Relaxed structures from a DFT study of these cases:
- tetrakis(dimethylamido)hafnium adsorbed on a full inhibitor layer of acetylacetone (enol) (bound by Hacac → C5H7O2* + ½ H2; 2.4 per nm²) on bare Pt(111)
- the reaction [C5H6O2]H* + Hf(NMe2)4 → [C5H6O2]Hf(NMe2)3* + HNMe2 (Hf(NMe2)4 = tetrakis(dimethylamido)hafnium) at a full inhibitor layer of acetylacetone (enol) (bound by Hacac → C5H7O2* + ½ H2; 2.4 per nm²) on bare Pt(111)
- the reaction Hf(NMe2)4 → C8H23HfN4* + H* (by C-H scission; Hf(NMe2)4 = tetrakis(dimethylamido)hafnium) at a full inhibitor layer of acetylacetone (enol) (bound by Hacac → C5H7O2* + ½ H2; 2.4 per nm²) on bare Pt(111)
- the reaction Hf(NMe2)4 → Hf(NMe2)3* + NMe2* (Hf(NMe2)4 = tetrakis(dimethylamido)hafnium) at a full inhibitor layer of acetylacetone (enol) (bound by Hacac → C5H7O2* + ½ H2; 2.4 per nm²) on bare Pt(111)
- tetrakis(dimethylamido)hafnium adsorbed on a full inhibitor layer of acetylacetone (enol) (bound by Hacac → C5H7O2* + ½ H2; 2.4 per nm²), less one molecule per cell, on bare Pt(111)
- the reaction Hf(NMe2)4 → C8H23HfN4* + H* (by C-H scission; Hf(NMe2)4 = tetrakis(dimethylamido)hafnium) at a full inhibitor layer of acetylacetone (enol) (bound by Hacac → C5H7O2* + ½ H2; 2.4 per nm²), less one molecule per cell, on bare Pt(111)

They can include metastable forms and reference structures, such as a clean host or a free molecule. Learned potentials proposed many of the starting structures, and made any amorphous part.

A slab (C28H52HfN4O8Pt100), relaxed in r2SCAN+rVV10 with the first 50 atoms held:
193
Lattice="13.878 0 0 -6.939 12.0187 0 0 0 30" pbc="T T F"
Pt 0 1.602 6
Pt 2.776 1.602 6
Pt 5.551 1.602 6
Pt 8.327 1.602 6
Pt 11.102 1.602 6
Pt -1.388 4.006 6
Pt 1.388 4.006 6
Pt 4.163 4.006 6
Pt 6.939 4.006 6
Pt 9.715 4.006 6
Pt -2.776 6.41 6
Pt 0 6.41 6
Pt 2.776 6.41 6
Pt 5.551 6.41 6
Pt 8.327 6.41 6
Pt -4.163 8.814 6
Pt -1.388 8.814 6
Pt 1.388 8.814 6
Pt 4.163 8.814 6
Pt 6.939 8.814 6
Pt -5.551 11.217 6
Pt -2.776 11.217 6
Pt 0 11.217 6
Pt 2.776 11.217 6
Pt 5.551 11.217 6
Pt 1.388 0.801 8.266
Pt 4.163 0.801 8.266
Pt 6.939 0.801 8.266
Pt 9.715 0.801 8.266
Pt 12.49 0.801 8.266
Pt 0 3.205 8.266
Pt 2.776 3.205 8.266
Pt 5.551 3.205 8.266
Pt 8.327 3.205 8.266
Pt 11.102 3.205 8.266
Pt -1.388 5.609 8.266
Pt 1.388 5.609 8.266
Pt 4.163 5.609 8.266
Pt 6.939 5.609 8.266
Pt 9.715 5.609 8.266
Pt -2.776 8.012 8.266
Pt 0 8.012 8.266
Pt 2.776 8.012 8.266
Pt 5.551 8.012 8.266
Pt 8.327 8.012 8.266
Pt -4.163 10.416 8.266
Pt -1.388 10.416 8.266
Pt 1.388 10.416 8.266
Pt 4.163 10.416 8.266
Pt 6.939 10.416 8.266
Pt -1.378 2.422 10.528
Pt 1.404 2.39 10.536
Pt 4.154 2.37 10.514
Pt 6.936 2.423 10.536
Pt 9.722 2.394 10.486
Pt -2.757 4.809 10.547
Pt -0.009 4.787 10.531
Pt 2.775 4.8 10.482
Pt 8.315 4.793 10.524
Pt -4.147 7.2 10.5
Pt -1.39 7.194 10.509
Pt 1.4 7.227 10.509
Pt 4.191 7.19 10.531
Pt 6.932 7.205 10.521
Pt -5.541 9.64 10.528
Pt -2.763 9.61 10.482
Pt 0.039 9.608 10.548
Pt 2.78 9.588 10.536
Pt 5.557 9.615 10.497
Pt -6.918 12.012 10.543
Pt -1.357 12 10.512
Pt 1.384 12.005 10.522
Pt 4.18 12.013 10.475
Pt 2.765 0.002 10.565
Pt 5.572 4.801 10.552
Pt 4.145 3.973 12.737
Pt 9.696 3.981 12.736
Pt 0.036 6.406 12.736
Pt 8.349 6.428 12.731
Pt -1.38 8.788 12.735
Pt -2.744 11.177 12.74
Pt 2.833 11.22 12.746
Pt -0.019 1.594 12.775
Pt 5.557 1.574 12.77
Pt 8.353 1.572 12.766
Pt 11.098 1.568 12.776
Pt 1.381 4.004 12.779
Pt 2.773 6.374 12.766
Pt -4.156 8.81 12.772
Pt 4.205 8.82 12.783
Pt 6.956 8.808 12.768
Pt 5.56 11.209 12.796
Pt 2.785 1.606 12.928
Pt -2.777 6.425 12.883
Pt 5.518 6.409 12.909
Pt 0.005 11.206 12.902
Pt -1.411 3.967 12.96
Pt 6.941 3.967 12.957
Pt 1.44 8.782 12.956
Pt -5.534 11.187 12.979
C 2.676 1.698 15.019
C 5.316 6.222 14.989
C -2.812 6.448 14.98
C -0.151 10.973 14.978
H 10.998 3.764 15.119
C -1.851 4.12 15.08
C 6.734 4.127 15.124
H 4.447 5.583 15.132
C 1.256 8.879 15.115
H -1.023 10.341 15.127
H 0.543 0.046 15.169
H 8.244 1.554 15.227
H 1.743 2.22 15.23
H 5.815 3.555 15.238
H 10.094 6.028 15.214
H 0.333 8.314 15.236
C -5.466 11.498 15.163
C 2.655 0.3 15.34
C -1.735 5.549 15.279
C 6.555 5.563 15.266
C 1.09 10.313 15.277
H 11.994 1.423 15.352
H 3.547 2.209 15.423
H 2.081 6.205 15.447
H 5.218 7.208 15.438
H -2.668 7.458 15.352
H -0.259 11.95 15.431
O 7.553 6.292 15.69
H 7.057 8.605 15.657
H 6.188 10.158 15.696
O 2.085 11.036 15.724
C -0.893 3.279 15.8
C 7.898 3.552 15.812
O -0.622 6.039 15.764
C 2.412 8.288 15.814
O -3.187 11.798 15.833
H -0.02 5.227 15.938
H 8.301 5.622 15.916
C -5.542 10.25 15.912
H 2.861 10.388 15.867
C 7.915 2.1 16.126
O 3.415 8.967 16.091
C 7.019 9.595 16.122
H -3.399 10.845 16.088
C 12.546 1.9 16.169
O 0.206 3.725 16.18
O 8.86 4.265 16.164
C 2.301 6.875 16.287
H 6.918 1.739 16.383
O -4.512 9.739 16.433
H -0.479 1.297 16.47
H -1.376 8.903 16.591
H 3.217 6.574 16.789
H 8.624 1.894 16.926
H 11.866 1.988 17.025
H 1.461 6.809 16.984
H 6.881 9.43 17.195
H 9.148 7.392 17.456
H -2.489 7.973 17.595
C -1.716 8.748 17.629
H -0.698 11.284 17.594
H 1.555 1.653 17.718
H 3.154 1.102 18.234
H 7.617 6.888 18.169
H -0.86 8.329 18.183
N -2.216 9.951 18.245
H 13.421 0.081 18.27
C 8.643 7.206 18.407
C 2.094 1.107 18.507
C -1.176 10.915 18.515
N -5.334 11.776 18.684
H 9.139 6.356 18.903
Hf -4.158 10.109 18.906
H -1.585 11.779 19.047
H -0.379 10.487 19.144
C -6.729 11.751 19.072
N 8.647 8.392 19.232
H 6.836 10.735 19.332
H 1.988 1.701 19.43
H 0.019 0.374 19.947
H 6.837 7.941 20.229
C 7.89 8.18 20.448
H -2.185 9.022 20.831
N -3.643 10.535 20.85
H 8.293 7.344 21.04
H 7.911 9.071 21.08
H 1.949 0.067 21.255
C -2.649 9.727 21.525
C -4.255 11.465 21.767
H -1.849 10.349 21.956
H 3.431 0.111 22.227
H -3.087 9.148 22.353
H -4.764 10.948 22.598

A slab (C28H52HfN4O8Pt100), relaxed in r2SCAN+rVV10 with the first 50 atoms held:
193
Lattice="13.878 0 0 -6.939 12.0187 0 0 0 30" pbc="T T F"
Pt 0 1.602 6
Pt 2.776 1.602 6
Pt 5.551 1.602 6
Pt 8.327 1.602 6
Pt 11.102 1.602 6
Pt -1.388 4.006 6
Pt 1.388 4.006 6
Pt 4.163 4.006 6
Pt 6.939 4.006 6
Pt 9.715 4.006 6
Pt -2.776 6.41 6
Pt 0 6.41 6
Pt 2.776 6.41 6
Pt 5.551 6.41 6
Pt 8.327 6.41 6
Pt -4.163 8.814 6
Pt -1.388 8.814 6
Pt 1.388 8.814 6
Pt 4.163 8.814 6
Pt 6.939 8.814 6
Pt -5.551 11.217 6
Pt -2.776 11.217 6
Pt 0 11.217 6
Pt 2.776 11.217 6
Pt 5.551 11.217 6
Pt 1.388 0.801 8.266
Pt 4.163 0.801 8.266
Pt 6.939 0.801 8.266
Pt 9.715 0.801 8.266
Pt 12.49 0.801 8.266
Pt 0 3.205 8.266
Pt 2.776 3.205 8.266
Pt 5.551 3.205 8.266
Pt 8.327 3.205 8.266
Pt 11.102 3.205 8.266
Pt -1.388 5.609 8.266
Pt 1.388 5.609 8.266
Pt 4.163 5.609 8.266
Pt 6.939 5.609 8.266
Pt 9.715 5.609 8.266
Pt -2.776 8.012 8.266
Pt 0 8.012 8.266
Pt 2.776 8.012 8.266
Pt 5.551 8.012 8.266
Pt 8.327 8.012 8.266
Pt -4.163 10.416 8.266
Pt -1.388 10.416 8.266
Pt 1.388 10.416 8.266
Pt 4.163 10.416 8.266
Pt 6.939 10.416 8.266
Pt -1.377 2.423 10.528
Pt 1.407 2.39 10.539
Pt 4.155 2.372 10.517
Pt 6.936 2.422 10.535
Pt 9.721 2.394 10.486
Pt -2.757 4.808 10.546
Pt -0.008 4.787 10.533
Pt 2.776 4.8 10.483
Pt 8.314 4.79 10.525
Pt -4.149 7.197 10.499
Pt -1.391 7.193 10.51
Pt 1.401 7.226 10.511
Pt 4.193 7.189 10.533
Pt 6.931 7.202 10.522
Pt -5.542 9.64 10.524
Pt -2.762 9.61 10.479
Pt 0.04 9.606 10.55
Pt 2.78 9.587 10.538
Pt 5.555 9.614 10.496
Pt -6.922 12.015 10.538
Pt -1.354 12.001 10.511
Pt 1.384 12.004 10.523
Pt 4.176 12.013 10.474
Pt 2.767 0.003 10.562
Pt 5.573 4.799 10.556
Pt 4.147 3.975 12.742
Pt 9.698 3.982 12.737
Pt 0.036 6.405 12.737
Pt 8.346 6.425 12.736
Pt -1.382 8.786 12.735
Pt -2.742 11.178 12.735
Pt 2.831 11.218 12.747
Pt -0.019 1.598 12.775
Pt 5.561 1.577 12.772
Pt 8.352 1.574 12.764
Pt 11.097 1.568 12.776
Pt 1.382 4.004 12.783
Pt 2.776 6.374 12.768
Pt -4.157 8.809 12.76
Pt 4.203 8.817 12.785
Pt 6.956 8.805 12.759
Pt 5.554 11.21 12.79
Pt 2.792 1.608 12.936
Pt -2.779 6.421 12.883
Pt 5.523 6.409 12.921
Pt 0.006 11.204 12.904
Pt -1.41 3.965 12.962
Pt 6.946 3.971 12.967
Pt 1.437 8.779 12.96
Pt -5.544 11.202 12.954
C 2.71 1.656 15.034
C 5.32 6.201 15
C -2.828 6.419 14.978
C -0.141 10.967 14.981
H 10.998 3.735 15.119
C -1.852 4.095 15.083
C 6.744 4.115 15.136
H 4.456 5.552 15.127
C 1.247 8.864 15.123
H -1.015 10.339 15.131
C -5.509 11.493 15.105
H 0.517 0.06 15.192
H 8.273 1.532 15.243
H 5.825 3.539 15.233
H 10.08 5.991 15.205
H 0.318 8.308 15.246
C 2.644 0.249 15.313
H 1.796 2.203 15.266
C -1.746 5.526 15.279
C 6.557 5.547 15.304
C 1.095 10.298 15.281
H 12.077 1.369 15.355
H 3.603 2.126 15.44
H 2.058 6.183 15.446
H -2.695 7.427 15.359
H -0.242 11.943 15.438
H 5.203 7.182 15.455
H 6.16 10.094 15.565
H 6.999 8.522 15.692
C -5.565 10.174 15.743
O 2.097 11.015 15.723
C -0.896 3.26 15.818
C 7.902 3.531 15.825
O -0.636 6.023 15.764
O 7.536 6.27 15.777
C 2.401 8.263 15.817
O -3.231 11.676 15.781
H -0.029 5.217 15.939
H 2.867 10.358 15.869
H 8.29 5.605 15.99
C 6.988 9.558 16.03
H -3.51 10.695 15.952
C 7.914 2.077 16.131
O 3.408 8.936 16.092
O -4.517 9.591 16.092
C 12.537 1.888 16.204
O 0.202 3.71 16.191
O 8.86 4.24 16.193
C 2.285 6.849 16.287
H 6.91 1.714 16.355
H -1.732 9.004 16.539
H -0.51 1.316 16.612
H 3.2 6.542 16.784
H 8.596 1.871 16.954
H 11.766 1.989 16.977
H 1.447 6.784 16.986
H 6.856 9.538 17.117
H -1.172 11.4 17.54
H 8.884 7.801 17.572
C -1.822 8.726 17.603
H 1.584 1.085 17.661
H -2.513 7.881 17.653
H -0.83 8.365 17.92
H 6.538 11.67 18.257
H 3.143 0.7 18.395
H 7.48 7.128 18.402
N -2.281 9.817 18.425
H 9.051 6.319 18.533
C 8.563 7.306 18.494
C -1.315 10.892 18.506
C 2.064 0.708 18.578
H -0.33 10.523 18.832
N -5.349 11.409 18.944
C 7.1 11.402 19.166
H -1.637 11.645 19.233
H 1.858 1.45 19.366
Hf -4.058 9.9 19.446
H 6.762 10.413 19.485
N 8.876 8.11 19.659
H 13.746 0.107 19.944
H 7.358 7.299 20.887
C 8.446 7.466 20.881
H 8.922 6.482 21.008
H -1.98 9.038 21.299
N -3.533 10.455 21.322
H 8.699 8.08 21.747
H -4.942 11.964 21.665
C -2.424 9.781 21.968
C -4.125 11.457 22.18
H -1.63 10.486 22.256
H 3.551 0.198 22.483
H -2.743 9.257 22.882
H -4.528 11.015 23.104

A slab (C28H52HfN4O8Pt100), relaxed in r2SCAN+rVV10 with the first 50 atoms held:
193
Lattice="13.878 0 0 -6.939 12.0187 0 0 0 30" pbc="T T F"
Pt 0 1.602 6
Pt 2.776 1.602 6
Pt 5.551 1.602 6
Pt 8.327 1.602 6
Pt 11.102 1.602 6
Pt -1.388 4.006 6
Pt 1.388 4.006 6
Pt 4.163 4.006 6
Pt 6.939 4.006 6
Pt 9.715 4.006 6
Pt -2.776 6.41 6
Pt 0 6.41 6
Pt 2.776 6.41 6
Pt 5.551 6.41 6
Pt 8.327 6.41 6
Pt -4.163 8.814 6
Pt -1.388 8.814 6
Pt 1.388 8.814 6
Pt 4.163 8.814 6
Pt 6.939 8.814 6
Pt -5.551 11.217 6
Pt -2.776 11.217 6
Pt 0 11.217 6
Pt 2.776 11.217 6
Pt 5.551 11.217 6
Pt 1.388 0.801 8.266
Pt 4.163 0.801 8.266
Pt 6.939 0.801 8.266
Pt 9.715 0.801 8.266
Pt 12.49 0.801 8.266
Pt 0 3.205 8.266
Pt 2.776 3.205 8.266
Pt 5.551 3.205 8.266
Pt 8.327 3.205 8.266
Pt 11.102 3.205 8.266
Pt -1.388 5.609 8.266
Pt 1.388 5.609 8.266
Pt 4.163 5.609 8.266
Pt 6.939 5.609 8.266
Pt 9.715 5.609 8.266
Pt -2.776 8.012 8.266
Pt 0 8.012 8.266
Pt 2.776 8.012 8.266
Pt 5.551 8.012 8.266
Pt 8.327 8.012 8.266
Pt -4.163 10.416 8.266
Pt -1.388 10.416 8.266
Pt 1.388 10.416 8.266
Pt 4.163 10.416 8.266
Pt 6.939 10.416 8.266
Pt 0.007 0.004 10.491
Pt -1.384 2.43 10.539
Pt 1.411 2.38 10.534
Pt 4.166 2.375 10.516
Pt 6.932 2.415 10.542
Pt 9.718 2.394 10.487
Pt -2.755 4.818 10.545
Pt -0.009 4.78 10.528
Pt 2.778 4.795 10.483
Pt 8.322 4.794 10.526
Pt -4.137 7.214 10.519
Pt -1.38 7.205 10.498
Pt 1.411 7.224 10.508
Pt 4.197 7.186 10.532
Pt 6.935 7.197 10.532
Pt -5.54 9.608 10.495
Pt -2.766 9.627 10.509
Pt 0.047 9.611 10.547
Pt 2.789 9.587 10.537
Pt 5.564 9.611 10.498
Pt 1.374 12.001 10.528
Pt 4.173 12.017 10.477
Pt 2.799 0.004 10.555
Pt 5.58 4.802 10.557
Pt -1.369 11.985 10.555
Pt 4.159 3.97 12.737
Pt 9.706 3.982 12.735
Pt 0.053 6.389 12.725
Pt 8.362 6.432 12.741
Pt -1.335 8.78 12.714
Pt 2.843 11.218 12.745
Pt -0.011 1.576 12.786
Pt 5.557 1.574 12.787
Pt 8.36 1.571 12.771
Pt 11.102 1.563 12.785
Pt 1.389 3.994 12.774
Pt 2.795 6.362 12.767
Pt -4.162 8.807 12.827
Pt 4.218 8.814 12.786
Pt 6.96 8.819 12.792
Pt -5.579 11.214 12.769
Pt 5.569 11.204 12.793
Pt 2.77 1.59 12.942
Pt -2.751 6.42 12.869
Pt 5.549 6.414 12.927
Pt -2.744 11.214 12.894
Pt 0.01 11.209 12.939
Pt -1.397 3.939 12.979
Pt 6.955 3.972 12.965
Pt 1.465 8.771 12.951
H -3.422 10.001 13.89
C -2.641 6.458 14.949
C 2.726 1.821 15.019
C 5.351 6.242 15.009
C -0.101 10.923 15.005
H 10.901 3.838 15.056
C -1.912 4.064 15.085
C 6.741 4.132 15.146
H 4.469 5.617 15.133
C 1.295 8.825 15.117
H 2.031 2.644 15.194
H 5.814 3.563 15.216
H 10.239 6.134 15.238
H 0.367 8.268 15.235
H -0.96 10.276 15.172
H 0.249 0.913 15.325
H 8.35 1.541 15.259
H 3.743 2.084 15.311
C -1.651 5.467 15.266
C 6.565 5.56 15.338
H -2.38 7.449 15.313
C 1.146 10.258 15.275
H -3.021 11.692 15.371
H 2.095 6.144 15.461
H 5.261 7.229 15.457
H -0.192 11.882 15.503
H 11.655 1.362 15.599
H -4.823 9.694 15.566
C 2.278 0.625 15.689
H 8.987 7.853 15.683
O 2.151 10.977 15.71
H 5.51 11.209 15.653
C 7.882 3.525 15.832
O -0.516 5.858 15.794
C 2.443 8.225 15.817
C 0.954 0.312 15.889
O 7.538 6.25 15.873
H 2.919 10.317 15.854
C -1.153 3.169 15.964
H -0.007 5.004 16.01
C 7.878 2.065 16.106
H 8.283 5.555 16.061
C -4.567 8.795 16.115
O 3.449 8.898 16.098
O -3.698 11.748 16.092
H 6.858 1.692 16.197
O 8.848 4.217 16.227
H 6.16 9.673 16.219
C 2.323 6.815 16.298
O -0.017 3.461 16.368
C 11.99 1.965 16.453
C 6.035 10.73 16.481
C -6.486 11.303 16.711
H 3.238 6.511 16.8
H 8.455 1.846 17.004
H 11.083 2.307 16.961
H 1.483 6.757 16.995
H 12.603 1.38 17.133
H -1.351 9.027 17.134
N -3.951 8.885 17.224
H 9.866 6.77 17.433
H 5.436 10.755 17.395
H 4.672 1.569 17.552
H 3.364 2.77 17.638
H 0.064 10.003 17.555
O -5.81 10.827 17.674
C -0.878 9.589 17.943
C -3.698 7.662 17.977
C 3.915 2.006 18.21
H -2.635 7.587 18.215
N -1.741 10.631 18.442
Hf -3.776 10.972 18.385
N 3.04 0.985 18.736
H -0.596 8.875 18.737
H -0.164 12.005 18.81
H -4.24 7.728 18.922
H 1.364 2.252 18.968
H 4.447 2.534 19.019
C -0.982 11.492 19.34
C 1.999 1.569 19.555
H 5.316 0.232 19.793
H 1.355 0.794 19.977
H 7.467 10.494 19.952
N -4.345 10.143 20.16
H -0.522 10.914 20.157
H 2.416 2.147 20.394
H -2.41 9.556 20.735
C -5.703 10.077 20.667
H 7.876 9.036 20.867
C -3.433 9.541 21.113
H -3.704 8.493 21.319
H -5.804 10.626 21.615
H -3.45 10.067 22.079

A slab (C28H52HfN4O8Pt100), relaxed in r2SCAN+rVV10 with the first 50 atoms held:
193
Lattice="13.878 0 0 -6.939 12.0187 0 0 0 30" pbc="T T F"
Pt 0 1.602 6
Pt 2.776 1.602 6
Pt 5.551 1.602 6
Pt 8.327 1.602 6
Pt 11.102 1.602 6
Pt -1.388 4.006 6
Pt 1.388 4.006 6
Pt 4.163 4.006 6
Pt 6.939 4.006 6
Pt 9.715 4.006 6
Pt -2.776 6.41 6
Pt 0 6.41 6
Pt 2.776 6.41 6
Pt 5.551 6.41 6
Pt 8.327 6.41 6
Pt -4.163 8.814 6
Pt -1.388 8.814 6
Pt 1.388 8.814 6
Pt 4.163 8.814 6
Pt 6.939 8.814 6
Pt -5.551 11.217 6
Pt -2.776 11.217 6
Pt 0 11.217 6
Pt 2.776 11.217 6
Pt 5.551 11.217 6
Pt 1.388 0.801 8.266
Pt 4.163 0.801 8.266
Pt 6.939 0.801 8.266
Pt 9.715 0.801 8.266
Pt 12.49 0.801 8.266
Pt 0 3.205 8.266
Pt 2.776 3.205 8.266
Pt 5.551 3.205 8.266
Pt 8.327 3.205 8.266
Pt 11.102 3.205 8.266
Pt -1.388 5.609 8.266
Pt 1.388 5.609 8.266
Pt 4.163 5.609 8.266
Pt 6.939 5.609 8.266
Pt 9.715 5.609 8.266
Pt -2.776 8.012 8.266
Pt 0 8.012 8.266
Pt 2.776 8.012 8.266
Pt 5.551 8.012 8.266
Pt 8.327 8.012 8.266
Pt -4.163 10.416 8.266
Pt -1.388 10.416 8.266
Pt 1.388 10.416 8.266
Pt 4.163 10.416 8.266
Pt 6.939 10.416 8.266
Pt 0.004 0.003 10.494
Pt 2.786 0.009 10.53
Pt -1.38 2.425 10.529
Pt 1.417 2.387 10.542
Pt 4.166 2.378 10.523
Pt 6.935 2.426 10.541
Pt 9.716 2.397 10.484
Pt -2.75 4.813 10.542
Pt -0.003 4.78 10.537
Pt 2.778 4.798 10.487
Pt 8.315 4.8 10.53
Pt -4.142 7.199 10.52
Pt -1.384 7.201 10.505
Pt 1.404 7.227 10.508
Pt 4.194 7.188 10.534
Pt 6.937 7.197 10.543
Pt -5.545 9.603 10.503
Pt -2.778 9.612 10.496
Pt 0.035 9.611 10.547
Pt 2.783 9.587 10.537
Pt 5.569 9.602 10.505
Pt -1.357 12.001 10.526
Pt 1.379 12.003 10.527
Pt 4.171 12.01 10.473
Pt 5.573 4.805 10.564
Pt 9.712 3.976 12.732
Pt 0.046 6.4 12.734
Pt -1.38 8.799 12.73
Pt 2.83 11.221 12.749
Pt -0.002 1.58 12.778
Pt 5.564 1.585 12.794
Pt 8.353 1.576 12.771
Pt 11.097 1.564 12.769
Pt 1.396 3.99 12.794
Pt 4.148 3.97 12.752
Pt 2.772 6.369 12.769
Pt 8.37 6.385 12.766
Pt -4.123 8.848 12.828
Pt 4.194 8.823 12.787
Pt 6.922 8.838 12.826
Pt -5.549 11.217 12.774
Pt -2.767 11.199 12.773
Pt 5.563 11.217 12.783
Pt -2.731 6.41 12.876
Pt 5.514 6.414 12.93
Pt -0.01 11.215 12.912
Pt 2.793 1.58 12.952
Pt -1.388 3.937 12.968
Pt 6.95 3.98 12.978
Pt 1.437 8.784 12.957
H 8.338 8.063 13.671
C 5.313 6.271 15.02
C -2.657 6.392 14.961
C -0.165 10.962 14.977
C 2.796 1.659 15.05
H 10.929 3.735 15.064
C -1.891 3.997 15.088
H 4.45 5.619 15.145
C 1.232 8.862 15.132
H -1.04 10.329 15.127
H 0.425 0.474 15.168
H 5.829 3.623 15.239
C 6.749 4.201 15.155
H 10.216 6.065 15.216
H 0.307 8.293 15.229
H 8.459 1.628 15.325
H 2.024 2.401 15.265
C -1.662 5.403 15.285
C 6.548 5.631 15.339
H -2.408 7.384 15.335
C 1.072 10.293 15.283
H 11.851 1.239 15.372
H 3.783 2.013 15.357
H 2.076 6.19 15.442
H -0.243 11.937 15.447
H 5.189 7.258 15.458
C 2.461 0.391 15.649
H 6.457 9.276 15.65
H 5.691 10.853 15.611
O 2.066 11.018 15.733
C -5.774 11.924 15.719
C 7.901 3.616 15.836
O -0.532 5.807 15.816
C 2.382 8.271 15.834
C -1.066 3.078 15.879
O 7.513 6.355 15.853
H 2.836 10.362 15.888
H -2.623 12.011 15.877
H -0.001 4.959 16.006
H 8.271 5.688 16.031
C 7.918 2.154 16.126
O 3.378 8.954 16.129
H 6.906 1.751 16.158
O 8.86 4.322 16.222
C 6.336 10.211 16.213
O -3.474 11.643 16.165
C 12.181 1.781 16.27
O 0.061 3.407 16.289
C 2.283 6.852 16.292
C -6.192 10.793 16.425
H -4.567 8.131 16.647
H 11.277 1.999 16.848
H 3.198 6.558 16.797
H 12.865 1.176 16.859
H 1.436 6.767 16.977
H 8.439 1.969 17.066
H 5.866 9.959 17.166
O -5.441 10.206 17.285
H -1.171 9.744 17.386
H 10.012 6.631 17.526
C -3.971 7.717 17.455
H 2.831 2.625 17.686
H -0.096 11.123 17.69
H 4.298 1.668 17.992
C -0.792 10.413 18.163
N -3.43 8.493 18.302
C 3.341 1.981 18.418
H 0.706 1.871 18.558
Hf -3.905 10.866 18.57
N 2.535 0.833 18.778
N -1.869 11.092 18.842
H -0.182 9.808 18.856
C 1.253 1.271 19.299
H 3.56 2.61 19.296
H -2.685 6.794 19.332
H -1.628 8.23 19.321
H 6.337 0.657 19.447
C -2.66 7.886 19.381
H 7.829 8.883 19.41
H 0.636 0.413 19.574
C -1.332 11.966 19.869
H 1.376 1.898 20.197
H 4.815 0.531 20.339
H -3.065 8.233 20.332
N -4.778 10.293 20.316
C 8.076 9.272 20.399
H -0.811 11.399 20.655
H 7.151 9.669 20.844
H 8.393 8.424 21.029
H -3.774 11.67 21.541
C -4.503 10.862 21.616
H -5.415 11.277 22.072
H -4.106 10.112 22.318
